Relaxed structures: amorphous Hf40Te60 oxide

A learned potential made each cell by melting and quenching, and DFT then relaxed it at 0 K.

A cell of the glass, with its volume free (Hf13O66Te20), relaxed in r2SCAN+rVV10:
99
Lattice="11.3873 0 0 0 11.3873 0 0 0 11.3873" pbc="T T T"
O 7.635 7.035 0.059
Te 4.888 9.734 0.265
Te 5.226 3 0.372
O 8.702 2.275 0.691
O 10.059 7.462 0.671
O 4.462 4.654 0.897
O 10.4 10.537 0.915
O 6.127 10.953 0.905
O 1.75 5.658 1.012
O 1.827 0.597 1.186
O 9.897 4.869 1.158
Te 8.205 8.442 1.213
O 1.175 8.411 1.286
O 4.66 1.855 1.729
O 6.285 8.388 1.809
O 2.299 3.277 1.866
O 3.882 9.889 1.858
O 4.022 7.01 2.134
O 11.142 2.301 2.184
Te 5.847 6.474 2.342
O 7.401 3.929 2.384
Te 10.394 6.215 2.409
Hf 9.199 2.987 2.495
Hf 3.051 5.017 2.491
Te 1.501 1.785 2.586
O 8.545 6.912 2.588
Hf 5.31 0.196 2.828
Hf 2.461 8.506 2.755
Te 10.394 10.838 2.782
O 8.95 0.758 2.913
O 9.505 9.276 3.177
O 4.966 4.915 3.427
O 1.949 6.602 3.631
O 10.034 4.732 3.673
O 6.196 1.75 3.826
O 1.554 9.87 3.867
O 6.708 10.634 3.876
O 3.823 0.159 4.107
Hf 6.509 3.731 4.148
O 6.196 7.24 4.175
O 2.443 4.245 4.37
O 8.414 2.753 4.504
O 3.717 8.803 4.512
Hf 7.713 0.67 4.748
O 7.693 5.251 5.093
Te 8.023 7.133 5.074
O 10.942 2.501 5.214
Te 2.891 10.349 5.353
Te 2.128 5.775 5.461
O 9.517 11.384 5.544
O 3.859 6.354 5.563
Hf 9.561 4.095 5.717
O 5.287 3.478 5.822
Te 11.159 0.803 5.954
Te 3.611 2.719 5.996
Hf 4.975 7.983 6.031
O 9.676 6.178 6.427
O 7.006 7.969 6.416
O 6.702 0.767 6.503
O 1.677 8.889 6.587
O 4.478 9.819 6.611
O 2.807 4.229 6.908
O 8.383 3.477 7.114
O 11.06 4.256 7.21
O 10.713 1.269 7.671
O 3.939 2.049 7.725
O 4.652 7.232 7.902
O 7.088 5.718 8.042
Te 10.824 6.095 8.035
Te 5.959 0.265 8.136
Te 1.848 9.234 8.437
O 2.093 11.114 8.431
Te 8.456 9.02 8.649
Hf 7.21 3.655 8.685
O 7.628 10.847 8.73
Hf 10.95 2.861 8.887
O 0.005 9.251 8.884
Hf 3.263 3.669 8.991
O 5.201 4.413 9.027
O 6.349 1.831 9.079
O 1.466 2.828 9.12
O 9.404 6.961 9.088
Te 5.799 6.452 9.166
O 6.801 8.359 9.215
O 8.909 2.452 9.432
O 10.53 4.83 9.555
O 2.587 5.444 9.666
O 0.681 7.21 10.314
O 9.21 9.356 10.346
O 7.677 4.563 10.399
Te 2.149 0.471 10.503
O 10.963 1.447 10.498
O 3.755 2.59 10.64
O 3.973 11.132 10.65
Te 9.12 1.073 10.734
Hf 9.101 5.764 10.819
O 1.526 10.117 10.81
Te 2.342 6.735 11.005
Hf 11.228 9 11.05

A cell of the glass, with its volume free (Hf14O68Te20), relaxed in r2SCAN+rVV10:
102
Lattice="11.6583 0 0 0 11.6583 0 0 0 11.6583" pbc="T T T"
O 5.626 4.47 0.022
O 8.728 7.407 0.096
O 6.178 10.433 0.097
O 4.227 0.73 0.216
O 11.471 7.047 0.21
O 3.198 9.917 0.238
O 6.637 1.604 0.346
Te 8.518 9.241 0.322
Hf 4.615 2.773 0.375
Te 0.574 8.707 0.423
O 2.641 7.083 0.588
O 10.418 9.686 0.637
O 8.595 0.121 0.66
O 9.512 2.458 0.872
Hf 10.009 5.904 0.917
Hf 4.916 9.148 1.004
Te 2.535 0.19 1.062
Hf 1.188 3.368 1.08
O 8.13 4.893 1.06
O 0.609 1.446 1.213
Hf 10.638 0.208 1.596
O 11.133 4.317 1.642
O 2.911 2.221 1.66
Te 7.223 0.426 1.981
O 2.35 4.61 2.338
O 5.037 3.163 2.359
O 0.377 10.655 2.406
O 6.364 8.722 2.493
Te 9.457 3.082 2.634
O 4.812 5.972 2.596
Hf 2.775 6.574 2.619
O 9.651 6.659 2.732
O 3.75 8.392 2.686
O 4.721 10.694 2.763
O 7.73 2.053 2.876
O 0.949 7.607 2.867
O 8.948 11.088 2.916
O 10.433 1.588 3.157
Te 5.891 4.642 3.279
Hf 3.199 3.045 3.652
O 1.088 2.94 3.839
Te 1.028 9.315 3.815
Te 5.162 9.247 3.867
O 3.441 1.194 4.225
O 10.916 9.515 4.46
O 4.697 4.103 4.649
Te 9.556 6.675 4.625
O 8.414 8.194 4.645
O 8.246 5.3 4.726
O 2.968 6.52 4.689
Hf 8.976 10.11 4.657
O 6.87 10.519 4.73
O 0.716 5.176 5.467
Te 0.616 3.207 5.644
O 1.788 10.69 5.56
O 0.938 8.054 5.761
O 2.48 2.934 5.949
O 4.499 10.895 5.89
Hf 2.93 0.695 6.01
Te 1.883 6.531 6.2
Te 6.203 11.606 6.199
O 9.042 11.143 6.339
O 0.808 1.036 6.634
Te 0.357 10.825 6.875
Te 7.933 5.928 6.981
O 4.42 1.28 7.302
O 8.974 4.384 7.514
O 6.743 10.476 7.593
O 9.634 8.916 7.794
O 10.846 6.314 8.131
O 0.621 3.928 8.183
O 1.711 10.784 8.184
Te 4.548 2.947 8.27
Hf 8.686 10.657 8.306
O 10.622 11.522 8.547
O 3.519 4.694 8.599
O 2.734 2.39 8.89
Hf 10.381 4.426 8.91
O 8.204 6.778 8.852
Te 9.92 7.607 9.155
O 10.047 2.356 9.364
O 4.387 10.894 9.392
O 7.651 0.445 9.578
Te 1.966 4.055 9.568
O 3.226 8.157 9.608
Te 11.569 1.156 9.652
O 5.139 2.208 9.95
Hf 2.646 10.082 9.853
O 1.624 5.809 10.046
O 8.58 9.579 10.129
O 7.768 3.478 10.246
O 0.733 9.146 10.285
Hf 5.719 0.165 10.404
O 9.839 5.238 10.594
O 0.546 3.334 10.701
Te 3.65 6.676 10.669
Hf 8.589 1.752 10.856
O 1.769 0.085 10.952
Te 7.276 5.12 11.038
O 10.521 0.561 11.083
O 2.915 3.723 11.285
O 5.184 7.62 11.458

A cell of the glass, with its volume free (Hf13O66Te20), relaxed in r2SCAN+rVV10:
99
Lattice="11.4194 0 0 0 11.4194 0 0 0 11.4194" pbc="T T T"
Te 1.506 2.184 0.125
O 3.847 5.906 0.115
O 10.799 10.846 0.054
Hf 4.512 3.867 0.224
Hf 7.917 2.054 0.395
Te 0.153 9.257 0.575
O 9.248 6.117 0.698
O 6.792 7.165 0.734
Hf 4.759 0.707 0.824
O 2.632 11.305 0.81
Hf 7.375 5.297 1.206
O 9.999 8.547 1.238
O 6.676 0.843 1.596
O 2.815 3.878 1.743
O 9.072 0.804 1.752
O 5.79 4.095 1.855
O 5.055 10.388 2.034
O 8.488 3.313 2.144
O 2.839 8.735 2.205
O 0.633 9.888 2.358
O 4.178 1.745 2.493
Te 7.841 10.992 2.542
Te 10.259 2.736 2.646
Te 4.671 8.636 2.608
Te 2.368 10.791 2.626
O 1.028 0.782 3.132
O 7.086 5.629 3.297
Te 3.01 3.017 3.409
O 9.655 10.295 3.516
O 10.423 4.396 3.579
Te 6.287 4.018 3.855
O 10.069 1.611 4.146
O 4.37 4.239 4.088
O 7.415 0.268 4.23
Te 0.452 5.768 4.202
Te 9.681 8.47 4.198
O 1.552 4.272 4.409
O 4.455 9.098 4.432
Hf 11.32 11.211 4.534
O 11.155 9.112 5.127
O 1.815 10.452 5.096
O 10.275 6.213 5.37
O 8.369 8.828 5.494
O 1.412 6.637 5.672
O 6.274 4.736 5.789
Te 3.531 10.522 5.898
O 9.692 11.312 6.04
O 0.305 1.203 6.088
Te 7.816 10.772 6.226
Te 9.89 2.028 6.416
O 4.162 6.391 6.452
Te 6.006 6.42 6.617
O 7.924 1.282 6.84
O 10.968 3.984 6.828
O 3.461 9.017 6.972
Hf 2.458 7.249 7.206
Te 6.05 2.065 7.341
Te 10.377 5.651 7.287
O 2.714 0.033 7.415
O 8.512 5.369 7.413
Te 3.313 3.886 7.855
O 5.946 0.313 8.03
Hf 1.136 0.989 7.966
O 1.821 2.817 8.027
O 8.308 10.165 8.104
O 10.404 1.671 8.244
Te 10.679 8.985 8.156
O 4.413 2.355 8.343
O 1.94 5.539 8.262
O 0.974 8.234 8.271
O 5.865 5.727 8.377
O 7.065 3.082 8.559
O 11.309 10.697 8.645
O 5.588 8.894 9.104
Hf 7.693 4.853 9.298
O 3.451 7.371 9.33
Hf 6.908 10.622 9.515
O 9.881 5.002 9.563
O 3.639 4.356 9.676
O 7.613 6.889 9.768
O 10.148 8.497 9.908
Te 3.924 9.46 9.906
Hf 10.153 0.688 10.049
O 0.961 1.164 10.037
O 8.116 0.72 10.235
Hf 2.281 5.845 10.263
Hf 5.461 6.932 10.402
O 5.035 11.006 10.519
O 1.256 3.91 10.75
O 6.089 5.031 10.841
O 0.437 6.328 11.048
O 8.165 3.986 11.149
O 7.623 9.639 11.07
O 3.368 2.126 11.185
O 10.055 2.209 11.215
Hf 8.56 7.96 11.198
O 5.832 2.298 11.332
Te 10.593 4.902 11.316
O 4.514 8.506 11.415

A cell of the glass, with its volume free (Hf13O66Te20), relaxed in r2SCAN+rVV10:
99
Lattice="11.3686 0 0 0 11.3686 0 0 0 11.3686" pbc="T T T"
O 7.871 6.294 0.216
Te 9.335 9.178 0.248
O 5.805 9.452 0.192
Te 0.872 2.21 0.617
O 4.422 3.278 0.595
Te 8.478 4.543 0.723
Hf 4.298 5.201 0.737
O 4.386 0.522 0.98
Te 4.404 10.08 1.238
O 1.399 3.948 1.282
O 5.526 6.992 1.365
O 8.885 10.638 1.416
O 9.129 3.055 1.68
O 2.709 6.408 1.69
O 8.16 8.349 1.719
O 6.833 4.628 1.88
O 1.682 1.411 2.196
O 9.1 5.675 2.291
Hf 7.202 6.688 2.439
O 6.378 10.776 2.842
O 4.155 4.655 2.88
Te 0.028 10.936 2.99
Te 10.951 5.815 3.247
Hf 8.212 9.818 3.228
O 10.344 1.075 3.368
O 4.607 1.92 3.377
O 7.119 2.008 3.423
Te 3.179 6.279 3.496
O 2.319 8.509 3.635
Hf 9.147 2.683 3.655
Hf 5.913 3.808 3.684
O 10.204 9.671 3.706
Hf 2.641 1.427 3.952
O 10.659 4.08 4.049
O 3.819 10.98 4.025
O 1.59 5.433 4.143
O 6.007 6.029 4.099
O 7.367 8.113 4.056
Te 5.875 0.678 4.16
O 1.316 11.154 4.372
O 7.902 4.168 4.498
O 4.933 8.784 4.625
O 1.507 2.769 4.722
O 10.376 6.714 4.695
O 8.213 11.166 4.797
Te 3.106 9.475 4.992
O 5.323 3.305 5.428
Te 6.063 7.442 5.465
O 9.131 2.226 5.765
Hf 0.99 4.191 5.89
O 3.185 1.414 6.137
O 3.974 6.962 6.211
O 10.752 0.056 6.44
Te 8.93 0.448 6.441
Hf 8.486 4.3 6.447
O 8.07 6.307 6.505
O 2.996 4.23 6.733
O 1.437 6.19 6.712
O 10.518 4.372 6.858
O 0.729 8.778 6.895
O 7.435 8.936 6.993
O 5.715 0.897 7.281
Hf 4.909 2.855 7.308
O 7.015 3.409 7.429
O 0.859 2.783 7.526
Te 1.986 1.246 7.594
Te 0.002 7.045 7.611
O 5.166 5.006 7.729
Te 3.458 5.853 7.653
Te 8.298 7.592 7.936
Te 11.105 9.954 8.201
O 3.816 10.44 8.414
O 3.338 2.037 8.629
O 8.753 4.732 8.622
Te 5.986 10.951 8.575
Hf 10.564 3.902 8.932
O 6.874 6.801 8.901
O 7.846 0.429 8.983
O 0.367 5.629 9.037
Hf 6.701 4.552 9.21
O 0.105 8.159 9.243
O 9.983 1.975 9.413
O 5.385 3.014 9.364
Te 3.062 9.047 9.433
O 4.604 8.011 9.606
O 5.488 0.413 10.124
O 0.812 3.595 10.282
O 7.984 8.807 10.357
Te 8.783 1.007 10.49
O 9.921 10.8 10.463
O 2.851 5.373 10.64
O 5.519 5.601 10.569
Hf 4.198 1.871 10.666
O 7.567 3.527 10.817
Hf 6.263 7.551 10.819
O 2.192 1.479 10.91
O 10.046 4.623 11.056
Te 1.048 5.312 11.151
O 2.991 9.751 11.196

A cell of the glass, with its volume free (Hf14O68Te20), relaxed in r2SCAN+rVV10:
102
Lattice="11.5883 0 0 0 11.5883 0 0 0 11.5883" pbc="T T T"
Te 8.049 6.924 0.15
Te 5.697 0.343 0.159
Te 2.494 4.078 0.385
O 2.172 11.014 0.732
O 4.772 1.82 0.809
O 1.067 5.225 0.793
O 6.616 5.88 0.904
O 11.183 7.82 0.887
Hf 3.364 9.256 0.901
O 3.901 5.184 1.037
Hf 8.846 11.345 1.032
O 10.146 3.715 1.104
O 0.392 1.666 1.286
Hf 10.703 5.635 1.345
O 8.75 9.301 1.437
O 4.924 10.609 1.404
O 10.927 10.583 1.462
O 6.935 0.372 1.655
O 8.965 6.66 1.892
O 9.231 1.43 2.119
O 2.999 3.158 2.227
Te 10.703 2.487 2.407
Te 10.311 9.039 2.421
Te 4.903 3.324 2.455
O 4.287 8.195 2.481
Te 6.138 8.09 2.576
O 1.96 9.228 2.564
Te 1.67 10.992 3.096
O 10.954 5.256 3.239
Hf 5.554 11.462 3.378
O 3.455 11.572 3.396
O 9.456 10.674 3.506
O 5.302 1.872 3.585
O 6.375 9.601 3.689
O 4.593 4.296 4.147
O 6.266 6.936 4.066
Te 7.57 5.36 4.312
O 7.188 0.336 4.723
O 2.064 2.006 4.749
Te 1.858 3.888 4.674
O 8.923 6.513 4.861
O 8.973 3.894 5.023
O 1.691 10.671 5.019
O 1.012 6.164 5.124
Hf 10.59 5.293 5.193
Te 8.826 11.028 5.283
O 4.822 11.147 5.419
O 0.201 3.639 5.535
Hf 3.035 0.504 5.604
O 9.63 1.137 5.671
Hf 5.061 3.734 6.005
O 6.681 5.185 5.999
O 10.743 9.708 6
O 6.795 2.62 6.172
O 2.879 4.139 6.266
Te 5.394 9.02 6.302
O 4.41 1.874 6.351
Te 1.221 7.464 6.515
Hf 6.112 0.713 6.692
Hf 8.711 2.707 6.779
O 10.958 6.748 6.822
O 6.638 10.258 6.95
O 6.412 7.677 7.125
O 9.977 4.421 7.234
O 2.56 0.179 7.576
Te 11.404 10.355 7.593
O 7.887 0.965 7.727
O 4.839 4.763 7.762
O 1.941 6.364 7.837
O 4.221 9.21 7.83
Hf 6.558 5.968 8.045
O 8.583 6.602 8.093
O 0.48 8.661 8.191
Te 0.336 2.221 8.305
Hf 2.849 4.615 8.367
Te 10.21 5.861 8.427
O 7.59 3.924 8.472
O 5.197 0.569 8.551
O 10.036 2.082 8.608
O 9.784 10.495 8.555
O 3.096 2.615 8.727
O 0.78 3.966 8.837
Te 3.438 0.799 9.135
O 4.797 6.953 9.153
Hf 8.724 0.366 9.508
Te 5.144 8.84 9.609
O 0.853 1.24 9.859
O 6.959 6.091 10.071
O 3.122 5.159 10.277
O 7.406 1.785 10.409
Te 7.456 3.679 10.381
O 3.79 9.917 10.386
O 5.608 3.926 10.536
O 0.27 9.898 10.544
Te 0.483 8.069 10.728
O 7.767 10.878 10.919
Hf 5.012 5.913 11.033
O 10.018 0.502 11.114
O 9.522 5.86 11.1
O 2.171 7.969 11.435
Hf 0.458 0.115 11.538
O 4.936 7.968 11.482

A cell of the glass, with its volume free (Hf13O66Te20), relaxed in r2SCAN+rVV10:
99
Lattice="11.4701 0 0 0 11.4701 0 0 0 11.4701" pbc="T T T"
Te 6.141 8.7 0.009
Hf 9.621 1.197 0.162
Hf 2.566 8.644 0.29
O 11.178 11.172 0.523
O 0.443 8.287 0.627
Hf 3.631 5.035 0.809
Hf 10.318 9.455 0.933
O 8.711 10.882 0.944
Te 3.703 1.354 0.95
O 4.374 3.101 0.956
O 7.592 4.506 1.029
O 2.567 6.722 1.182
O 9.981 3.001 1.311
Te 6.933 0.044 1.397
O 7.785 1.685 1.403
O 0.127 5.602 1.803
O 5.857 8.048 1.788
O 2.963 9.624 2.028
O 5.293 5.359 2.211
O 2.47 1.575 2.299
Te 6.546 3.876 2.42
O 2.541 4.481 2.582
O 5.384 1.137 2.806
O 10.118 9.581 2.917
Te 10.202 3.372 3.197
Te 1.349 6.031 3.166
O 0.192 2.231 3.319
Hf 6.463 6.827 3.296
O 7.494 5.106 3.559
O 7.98 8.086 3.613
O 7.612 10.956 3.629
O 9.021 1.985 3.744
Te 0.87 11.104 3.723
Te 3.455 8.936 3.787
Hf 2.145 2.86 3.898
O 11.171 6.991 4.262
Te 8.745 9.661 4.317
O 4.502 10.342 4.3
O 0.858 4.596 4.386
O 1.709 9.511 4.411
O 4.067 2.656 4.528
O 2.094 0.751 4.643
Te 5.106 1.098 4.666
O 5.353 6.79 4.886
O 6.718 2.358 5.055
O 11.349 11.26 5.304
O 3.08 5.307 5.6
Te 8.41 1.726 5.656
O 9.573 3.28 5.821
Te 10.052 7.024 5.753
O 1.439 2.784 5.907
O 3.355 8.215 6.015
O 7.372 9.095 6.173
Te 4.184 6.61 6.387
O 10.807 5.449 6.531
Hf 1.12 0.997 6.647
Hf 1.249 4.736 6.551
O 11.037 8.136 6.913
O 3.132 0.684 6.962
O 8.153 5.47 6.954
O 10.562 0.762 7.464
Te 6.345 9.879 7.495
O 7.983 2.592 7.594
Te 9.26 4.163 7.585
O 1.881 6.369 7.646
O 7.587 11.324 7.81
O 5.552 1.341 8.027
O 0.613 3.819 8.143
Te 9.832 10.721 8.309
Te 1.092 7.889 8.453
O 1.403 1.205 8.713
Te 3.77 1.265 8.673
O 3.272 3.088 8.786
O 6.827 8.852 8.982
O 11.45 10.287 9.238
Hf 7.232 1.389 9.307
Te 5.953 4.671 9.39
O 11.144 7.028 9.399
O 9.123 0.246 9.769
O 7.846 5.028 9.761
Hf 1.201 3.197 9.897
Te 8.793 7.335 9.917
O 6.067 2.961 10.033
O 1.98 7.375 10.161
Hf 0.994 0.134 10.41
O 8.667 2.561 10.418
O 11.093 4.473 10.59
O 11.305 1.852 10.685
O 5.006 5.379 10.814
O 9.241 8.943 10.762
O 2.442 10.369 10.821
O 6.53 0.377 10.908
O 2.069 4.69 11.031
O 7.155 7.164 11.027
O 4.435 8.267 10.95
O 2.349 1.708 11.118
Hf 9.162 4.309 11.26
Hf 0.545 6.206 11.269
O 9.65 6.392 11.363
